Relaxed structures from a DFT study of these cases:
- AsH3 adsorbed on amorphous Al2O3 with 7.2 OH per nm²
- the reaction AsH3 → AsH2* + H* (with the H going to the surface's O) on amorphous Al2O3 with 7.2 OH per nm²
- the reaction O-H* + AsH3 → O-AsH2* + H2 on amorphous Al2O3 with 7.2 OH per nm²
- the reaction AsH3 → AsH2* + H* on amorphous Al2O3 with 7.2 OH per nm²

They can include metastable forms and reference structures, such as a clean host or a free molecule. Learned potentials proposed many of the starting structures, and made any amorphous part.

A slab (Al36AsH15O61), relaxed in r2SCAN+rVV10 with the first 52 atoms held:
113
Lattice="10.3634 0 0 -0.0736 10.699 0 0 0 27.5" pbc="T T F"
H 0.559 4.656 6
H 9.607 0.713 6.198
H 5.632 10.403 6.731
O 0.467 5.129 6.828
O 9.748 10.666 6.761
H 9.216 6.821 7.071
O 5.081 10.394 7.52
H 5.85 3.325 7.611
H 1.074 0.032 7.696
O 8.667 6.339 7.703
O 9.895 2.857 7.856
O 7.309 9.059 7.923
O 7.394 1.112 8.008
O 5.21 2.731 8.013
O 2.407 3.369 8.13
Al 9.449 4.684 8.081
Al 1.776 5.05 8.104
O 2.843 6.349 8.106
Al 8.641 10.293 8.097
O 1.708 0.529 8.281
Al 1.059 2.227 8.485
Al 5.694 1.061 8.626
O 7.882 4.029 8.639
O 9.609 8.793 8.656
Al 8.473 2.212 8.85
Al 5.698 9.097 8.78
Al 8.071 7.672 8.858
O 3.776 9.044 9.201
Al 3.864 3.176 9.336
O 0.419 4.942 9.326
O 9.387 0.712 9.424
Al 3.141 7.388 9.432
O 4.031 1.361 9.509
O 6.329 7.542 9.528
Al 2.936 10.63 9.5
O 5.972 10.427 9.972
Al 6.879 4.149 10.114
O 0.801 2.328 10.245
O 5.134 4.168 10.174
Al 10.305 8.272 10.16
O 1.593 7.613 10.329
O 9.011 7.104 10.36
O 7.605 2.534 10.503
O 2.728 4.054 10.619
Al 0.226 0.58 10.739
O 4.096 6.629 10.674
Al 0.954 4.024 10.782
O 1.936 10.629 10.955
O 7.274 5.504 11.122
Al 5.875 6.843 11.183
O 9.971 9.604 11.252
Al 4.009 4.947 11.604
Al 8.882 5.936 11.704
Al 5.947 10.145 11.684
O 10.091 4.583 11.977
Al 1.965 7.241 12.047
Al 8.079 1.771 12.064
O 9.841 1.389 12.199
O 6.333 8.408 12.187
O 7.308 0.282 12.407
O 2.482 5.65 12.595
O 5.222 5.954 12.619
O 4.454 10.572 12.623
O 0.29 7.465 12.72
Al 2.573 10.415 12.661
O 4.509 3.546 12.809
O 2.764 8.54 12.904
Al 10.063 9.162 12.89
O 7.566 2.978 13.221
O 2.308 1.429 13.337
O 8.655 5.947 13.516
O 0.898 10.21 13.535
Al 0.431 1.21 13.702
Al 5.985 3.25 13.844
Al 9.776 4.454 13.84
Al 7.052 8.554 13.836
Al 3.48 2.585 13.866
O 8.819 8.652 13.995
O 0.325 2.943 14.349
Al 2.312 5.377 14.343
Al 5.159 6.15 14.317
Al 5.003 0.056 14.379
Al 10.005 7.131 14.532
O 4.986 1.838 14.583
O 0.608 5.606 14.603
H 1.263 3.261 14.701
Al 2.832 8.355 14.686
O 2.635 3.759 14.839
O 6.518 7.158 14.774
O 6.517 10.01 14.766
O 9.384 0.921 14.859
O 6.066 4.711 14.915
O 3.508 6.649 14.889
Al 7.664 5.654 15.068
O 3.677 9.785 15.112
O 8.706 4.175 15.327
O 1.104 8.141 15.307
Al 7.976 10.691 15.566
Al 9.154 2.511 15.749
H 0.851 8.965 15.778
O 8.86 6.779 15.954
O 7.57 1.632 16.244
H 8.538 7.622 16.341
O 8.419 9.497 16.746
H 6.947 1.855 16.935
H 0.543 0.68 16.984
O 0.864 10.469 16.956
O 10.196 2.268 17.131
H 9.25 9.671 17.203
H 3.093 1.023 17.362
H 0.334 2.978 17.531
As 2.376 10.469 17.956
H 1.882 0.589 19.121

A slab (Al36H14O61), relaxed in r2SCAN+rVV10 with the first 52 atoms held:
111
Lattice="10.3634 0 0 -0.0736 10.699 0 0 0 27.5" pbc="T T F"
H 0.559 4.656 6
H 9.607 0.713 6.198
H 5.632 10.403 6.731
O 0.467 5.129 6.828
O 9.748 10.666 6.761
H 9.216 6.821 7.071
O 5.081 10.394 7.52
H 5.85 3.325 7.611
H 1.074 0.032 7.696
O 8.667 6.339 7.703
O 9.895 2.857 7.856
O 7.309 9.059 7.923
O 7.394 1.112 8.008
O 5.21 2.731 8.013
O 2.407 3.369 8.13
Al 9.449 4.684 8.081
Al 1.776 5.05 8.104
O 2.843 6.349 8.106
Al 8.641 10.293 8.097
O 1.708 0.529 8.281
Al 1.059 2.227 8.485
Al 5.694 1.061 8.626
O 7.882 4.029 8.639
O 9.609 8.793 8.656
Al 8.473 2.212 8.85
Al 5.698 9.097 8.78
Al 8.071 7.672 8.858
O 3.776 9.044 9.201
Al 3.864 3.176 9.336
O 0.419 4.942 9.326
O 9.387 0.712 9.424
Al 3.141 7.388 9.432
O 4.031 1.361 9.509
O 6.329 7.542 9.528
Al 2.936 10.63 9.5
O 5.972 10.427 9.972
Al 6.879 4.149 10.114
O 0.801 2.328 10.245
O 5.134 4.168 10.174
Al 10.305 8.272 10.16
O 1.593 7.613 10.329
O 9.011 7.104 10.36
O 7.605 2.534 10.503
O 2.728 4.054 10.619
Al 0.226 0.58 10.739
O 4.096 6.629 10.674
Al 0.954 4.024 10.782
O 1.936 10.629 10.955
O 7.274 5.504 11.122
Al 5.875 6.843 11.183
O 9.971 9.604 11.252
Al 4.009 4.947 11.604
Al 5.886 10.123 11.642
Al 8.892 5.934 11.7
O 10.054 4.546 11.953
Al 8.014 1.818 12.089
Al 1.987 7.267 12.083
O 9.744 1.33 12.21
O 6.371 8.449 12.192
O 4.387 10.533 12.502
O 6.889 0.553 12.576
O 2.475 5.649 12.568
O 5.234 5.971 12.621
O 0.265 7.421 12.662
Al 2.551 10.396 12.688
O 4.511 3.569 12.771
Al 10.093 9.123 12.897
O 2.732 8.533 13.064
O 7.63 3.124 13.179
O 2.307 1.426 13.323
O 8.611 5.926 13.511
O 0.876 10.225 13.533
Al 0.396 1.205 13.71
Al 3.491 2.587 13.832
Al 6.01 3.333 13.783
Al 9.672 4.359 13.808
Al 7.061 8.505 13.872
Al 5.342 0.233 14.045
O 8.813 8.617 13.961
O 0.302 2.915 14.341
Al 2.266 5.353 14.311
Al 5.127 6.141 14.325
O 5.069 1.911 14.497
O 0.547 5.511 14.534
Al 9.956 7.037 14.46
H 1.248 3.25 14.657
O 2.619 3.736 14.8
O 6.488 7.144 14.806
O 6.619 9.991 14.786
O 9.396 0.922 14.921
O 6.044 4.714 14.918
O 3.49 6.566 14.878
Al 2.845 8.333 14.935
O 3.884 9.985 14.91
Al 7.64 5.626 15.094
O 0.978 8.043 15.173
O 8.654 4.135 15.342
Al 8.043 10.653 15.653
Al 9.171 2.511 15.862
O 8.852 6.738 15.942
H 3.887 10.061 15.881
H 0.826 8.383 16.063
H 8.569 7.583 16.349
O 7.61 1.559 16.364
O 3.001 8.612 16.691
O 8.489 9.418 16.79
H 7.004 1.771 17.073
O 10.125 2.466 17.286
H 2.991 7.868 17.293
H 0.312 3.206 17.535
H 8.976 9.673 17.575

A slab (Al36AsH17O61), relaxed in r2SCAN+rVV10 with the first 52 atoms held:
115
Lattice="10.3634 0 0 -0.0736 10.699 0 0 0 27.5" pbc="T T F"
H 0.559 4.656 6
H 9.607 0.713 6.198
H 5.632 10.403 6.731
O 0.467 5.129 6.828
O 9.748 10.666 6.761
H 9.216 6.821 7.071
O 5.081 10.394 7.52
H 5.85 3.325 7.611
H 1.074 0.032 7.696
O 8.667 6.339 7.703
O 9.895 2.857 7.856
O 7.309 9.059 7.923
O 7.394 1.112 8.008
O 5.21 2.731 8.013
O 2.407 3.369 8.13
Al 9.449 4.684 8.081
Al 1.776 5.05 8.104
O 2.843 6.349 8.106
Al 8.641 10.293 8.097
O 1.708 0.529 8.281
Al 1.059 2.227 8.485
Al 5.694 1.061 8.626
O 7.882 4.029 8.639
O 9.609 8.793 8.656
Al 8.473 2.212 8.85
Al 5.698 9.097 8.78
Al 8.071 7.672 8.858
O 3.776 9.044 9.201
Al 3.864 3.176 9.336
O 0.419 4.942 9.326
O 9.387 0.712 9.424
Al 3.141 7.388 9.432
O 4.031 1.361 9.509
O 6.329 7.542 9.528
Al 2.936 10.63 9.5
O 5.972 10.427 9.972
Al 6.879 4.149 10.114
O 0.801 2.328 10.245
O 5.134 4.168 10.174
Al 10.305 8.272 10.16
O 1.593 7.613 10.329
O 9.011 7.104 10.36
O 7.605 2.534 10.503
O 2.728 4.054 10.619
Al 0.226 0.58 10.739
O 4.096 6.629 10.674
Al 0.954 4.024 10.782
O 1.936 10.629 10.955
O 7.274 5.504 11.122
Al 5.875 6.843 11.183
O 9.971 9.604 11.252
Al 4.009 4.947 11.604
Al 5.913 10.122 11.648
Al 8.89 5.932 11.702
O 10.04 4.534 11.948
Al 8.037 1.831 12.088
Al 2.015 7.272 12.068
O 9.755 1.33 12.207
O 6.385 8.435 12.207
O 4.404 10.532 12.496
O 6.902 0.576 12.579
O 2.468 5.649 12.569
O 5.236 5.972 12.623
O 0.298 7.446 12.639
O 4.524 3.548 12.748
Al 2.564 10.401 12.679
Al 10.104 9.136 12.9
O 2.765 8.539 13.037
O 7.693 3.145 13.211
O 2.307 1.439 13.32
O 8.643 5.989 13.498
O 0.894 10.234 13.524
Al 0.411 1.216 13.702
Al 3.498 2.594 13.833
Al 6.023 3.318 13.76
Al 9.522 4.376 13.818
Al 7.072 8.407 13.891
Al 5.35 0.212 14.043
O 8.828 8.613 13.985
Al 2.245 5.349 14.309
Al 5.142 6.106 14.329
Al 9.967 7.013 14.348
O 0.229 2.925 14.359
O 5.083 1.893 14.485
H 1.165 3.274 14.649
O 0.517 5.489 14.57
O 2.599 3.732 14.787
O 6.623 9.937 14.762
O 9.414 0.887 14.906
O 5.937 4.633 14.932
O 3.496 6.557 14.865
O 6.509 7.08 14.895
Al 2.859 8.317 14.897
O 3.888 9.972 14.904
O 1 8.039 15.089
O 8.619 4.15 15.425
Al 8.059 10.606 15.589
Al 7.395 5.487 15.65
Al 9.185 2.487 15.857
H 3.864 10.038 15.876
H 0.892 8.315 16.009
O 9.038 6.914 16.075
O 7.641 1.491 16.359
H 8.748 7.878 16.354
O 2.933 8.577 16.679
O 8.528 9.338 16.725
H 6.948 1.741 16.969
H 7.121 5.578 17.226
H 3.272 7.864 17.219
O 10.13 2.405 17.29
H 0.489 3.01 17.443
H 8.977 9.598 17.532
As 9.851 6.125 17.591
H 0.599 7.186 17.63
H 9.017 6.96 18.553
